Relaxed point defects in Ag4In3 (I4/mmm)

Each is one defect in a periodic cell, named by the atoms that it adds and removes. Nearby atoms may have rearranged, and its site needn't be the most stable one. Unless it was free, the lattice is the bulk crystal's, which may come from another functional.

One Ag vacancy (Ag35In27), relaxed in r2SCAN:
62
Lattice="10.9774 0 0 -5.4887 -5.4887 10.4752 0 -21.9548 20.9504" pbc="T T T"
In 3.617 -3.617 6.086
In 7.36 -3.617 6.086
In 0 -3.652 6.157
Ag 5.489 -5.489 7.483
Ag -1.842 -5.489 7.57
Ag 1.842 -5.489 7.57
Ag 0 -7.315 9.012
Ag 3.677 -7.301 8.956
Ag 7.301 -7.301 8.956
In -1.84 -9.137 10.511
In 1.84 -9.137 10.511
In 5.489 -9.133 10.473
In -1.844 -5.489 10.473
In 1.844 -5.489 10.473
In 5.489 -5.489 10.467
Ag -3.718 -7.26 11.938
Ag 3.718 -7.26 11.938
Ag 0 -10.977 12.001
Ag 3.672 -10.977 11.97
Ag 7.305 -10.977 11.97
Ag 0 -7.305 11.97
Ag 1.881 -12.858 13.406
Ag 9.096 -12.858 13.406
Ag 5.489 -12.836 13.374
Ag -1.881 -9.096 13.406
Ag 1.881 -9.096 13.406
Ag 5.489 -9.119 13.374
In 3.788 -14.765 14.757
In 7.19 -14.765 14.757
In 0 -14.656 14.809
In -3.678 -10.977 14.809
In 0 -10.977 14.811
In 3.678 -10.977 14.809
In 1.836 -16.466 16.632
In 9.141 -16.466 16.632
In -1.871 -12.849 16.562
In 1.871 -12.849 16.562
In 5.489 -12.814 16.632
In 5.489 -16.466 16.704
Ag 0 -18.308 18.045
Ag 0 -14.625 18.045
Ag 3.653 -18.302 18.083
Ag 7.324 -18.302 18.083
Ag -3.653 -14.631 18.083
Ag 3.653 -14.631 18.083
Ag 1.812 -20.143 19.431
Ag 9.165 -20.143 19.431
Ag 5.489 -20.129 19.487
Ag -1.826 -16.466 19.487
Ag 1.826 -16.466 19.487
Ag 5.489 -16.466 19.523
In 0 -18.311 20.948
In -3.648 -18.306 20.986
In 3.648 -18.306 20.986
Ag -1.771 -20.184 22.414
Ag 1.771 -20.184 22.414
Ag 5.489 -20.139 22.445
Ag 3.63 -21.955 23.849
Ag 7.347 -21.955 23.849
In -1.701 -23.656 25.232
In 1.701 -23.656 25.232
In 5.489 -23.765 25.284

One interstitial H atom (Ag20HIn15), relaxed in r2SCAN with the lattice free:
36
Lattice="7.423 3.7192 0.0001 -5.5809 1.8875 -10.2477 -22.3237 7.5501 -20.4956" pbc="T T T"
Ag -22.178 11 -29.177
Ag -24.334 9.456 -27.862
In -18.658 11.293 -26.443
In -20.493 9.452 -24.764
Ag -18.753 7.568 -23.38
Ag -14.881 11.251 -23.381
Ag -16.597 9.113 -22.064
Ag -13.188 9.329 -21.962
In -14.74 7.309 -20.497
In -18.856 7.548 -20.497
H -17.095 9.868 -20.497
Ag -16.86 5.873 -19.038
Ag -13.188 9.329 -19.032
Ag -14.791 7.395 -17.555
Ag -11.213 7.597 -17.614
In -12.986 5.613 -16.2
In -16.756 5.676 -16.234
In -9.331 5.677 -16.23
In -7.496 7.518 -14.551
In -11.175 3.788 -14.512
In -11.2 7.525 -14.536
Ag -9.21 5.507 -13.192
Ag -5.632 5.709 -13.132
Ag -7.294 3.717 -11.711
Ag -11.279 3.985 -11.709
In -5.521 1.922 -10.249
In -5.584 5.77 -10.249
In -1.964 5.772 -10.249
Ag -7.294 3.717 -8.787
Ag -3.754 3.898 -8.791
Ag 1.862 5.588 -7.365
Ag -1.854 5.675 -7.395
In -0.038 3.75 -5.962
In -1.824 1.838 -4.298
Ag 3.727 3.788 -2.855
Ag 1.827 2.01 -1.46
